Relaxed structures: Al0.0625Ga0.9375As/MgS on MgS(110)

Each layer is strained to the substrate's lattice, and an alloy is one quasirandom cell.

Bulk Al0.0625Ga0.9375As, strained in its (110) plane (Al0.0625Ga0.9375As), relaxed in r2SCAN+rVV10:
{"group": "Pmm2", "cell": {"a": 7.986, "b": 7.993, "c": 11.294}, "sites": [["Al", "1b", 0, 0.5, 0.9999], ["As", "2e", 0.25, 0, 0.125], ["As", "2e", 0.2502, 0, 0.6248], ["As", "2f", 0.2498, 0.5, 0.125], ["As", "2f", 0.25, 0.5, 0.625], ["As", "2g", 0, 0.25, 0.375], ["As", "2g", 0, 0.2502, 0.875], ["As", "2h", 0.5, 0.2499, 0.3752], ["As", "2h", 0.5, 0.25, 0.875], ["Ga", "1a", 0, 0, 0.5], ["Ga", "1a", 0, 0, 0.9997], ["Ga", "1b", 0, 0.5, 0.5], ["Ga", "1c", 0.5, 0, 0.5], ["Ga", "1c", 0.5, 0, 0], ["Ga", "1d", 0.5, 0.5, 0.0003], ["Ga", "1d", 0.5, 0.5, 0.5], ["Ga", "4i", 0.25, 0.2497, 0.7498], ["Ga", "4i", 0.2502, 0.25, 0.2501]]}

A superlattice of the two layers (2 Al, 32 As, 30 Ga, 32 Mg and 32 S atoms), relaxed in r2SCAN:
128
Lattice="7.9861 0 0 0 11.294 0 0 0 31.9439" pbc="T T T"
Al 0 0.091 1.016
As 1.997 4.332 0.976
As 5.989 4.332 0.976
As 1.984 9.989 0.969
As 6.002 9.989 0.969
Ga 3.993 0.047 1.07
Ga 0 5.705 1.072
Ga 3.993 5.707 1.074
As 0 1.574 2.964
As 3.993 1.579 2.978
Ga 1.994 2.995 3.008
Ga 5.992 2.995 3.007
As 0 7.228 2.981
As 3.993 7.232 2.981
Ga 1.995 8.649 2.997
Ga 5.991 8.649 2.997
Ga 0 0.161 4.97
Ga 3.993 0.157 4.977
As 1.998 4.393 5.008
As 5.988 4.393 5.008
Ga 0 5.804 4.98
Ga 3.993 5.806 4.978
As 1.996 10.038 5.006
As 5.99 10.038 5.006
As 0 1.565 6.98
As 3.993 1.567 6.982
Ga 1.996 2.98 7.004
Ga 5.99 2.981 7.004
As 0 7.215 6.983
As 3.993 7.214 6.982
Ga 1.998 8.627 7.005
Ga 5.988 8.627 7.005
Al 0 0.158 8.981
Ga 3.993 0.154 8.982
As 1.997 4.392 9.004
As 5.989 4.392 9.004
Ga 0 5.804 8.983
Ga 3.993 5.804 8.983
As 1.994 10.04 9.004
As 5.992 10.04 9.004
As 0 1.568 10.979
As 3.993 1.568 10.98
Ga 1.997 2.982 11.008
Ga 5.989 2.982 11.008
As 0 7.214 10.981
As 3.993 7.213 10.982
Ga 1.998 8.627 11.006
Ga 5.988 8.627 11.006
Ga 0 0.178 12.989
Ga 3.993 0.176 12.988
As 1.997 4.404 13.008
As 5.989 4.405 13.008
Ga 0 5.823 12.988
Ga 3.993 5.822 12.989
As 1.996 10.052 13.006
As 5.99 10.052 13.006
Ga 1.996 2.882 14.918
Ga 5.99 2.882 14.918
Ga 1.996 8.53 14.917
Ga 5.99 8.53 14.917
As 0 1.509 15.02
As 3.993 1.509 15.018
As 0 7.157 15.018
As 3.993 7.157 15.018
S 1.997 4.105 16.977
S 5.989 4.105 16.977
Mg 0 5.531 17.017
Mg 3.993 5.531 17.017
S 1.997 9.752 16.977
S 5.989 9.752 16.977
Mg 0 11.178 17.018
Mg 3.993 11.178 17.017
S 0 1.267 19.026
S 3.993 1.267 19.025
Mg 1.997 2.664 18.972
Mg 5.99 2.664 18.972
S 0 6.914 19.025
S 3.993 6.914 19.026
Mg 1.996 8.311 18.972
Mg 5.99 8.311 18.972
S 1.996 4.09 20.961
S 5.99 4.09 20.961
Mg 0 5.497 21.002
Mg 3.993 5.497 21.002
S 1.996 9.737 20.961
S 5.99 9.737 20.961
Mg 0 11.144 21.003
Mg 3.993 11.144 21.002
S 0 1.273 22.984
S 3.993 1.273 22.982
Mg 1.997 2.681 22.957
Mg 5.99 2.681 22.957
S 0 6.921 22.983
S 3.993 6.921 22.983
Mg 1.996 8.329 22.958
Mg 5.99 8.329 22.958
S 1.996 4.096 24.946
S 5.99 4.096 24.946
S 1.996 9.743 24.948
S 5.99 9.743 24.948
Mg 0 5.505 24.97
Mg 3.993 5.504 24.97
Mg 0 11.151 24.972
Mg 3.993 11.151 24.969
Mg 1.997 2.672 26.926
Mg 5.989 2.672 26.926
Mg 1.997 8.319 26.928
Mg 5.989 8.319 26.928
S 0 1.264 26.972
S 3.993 1.264 26.967
S 0 6.911 26.969
S 3.993 6.91 26.969
S 1.995 4.087 28.905
S 5.991 4.087 28.905
S 1.998 9.733 28.907
S 5.989 9.733 28.907
Mg 0 5.489 28.96
Mg 3.993 5.486 28.958
Mg 0 11.124 28.953
Mg 3.993 11.132 28.955
Mg 2.007 2.715 30.918
Mg 5.979 2.715 30.918
Mg 2 8.355 30.924
Mg 5.986 8.355 30.924
S 0 1.279 30.96
S 3.993 1.277 30.952
S 0 6.928 30.956
S 3.993 6.924 30.954
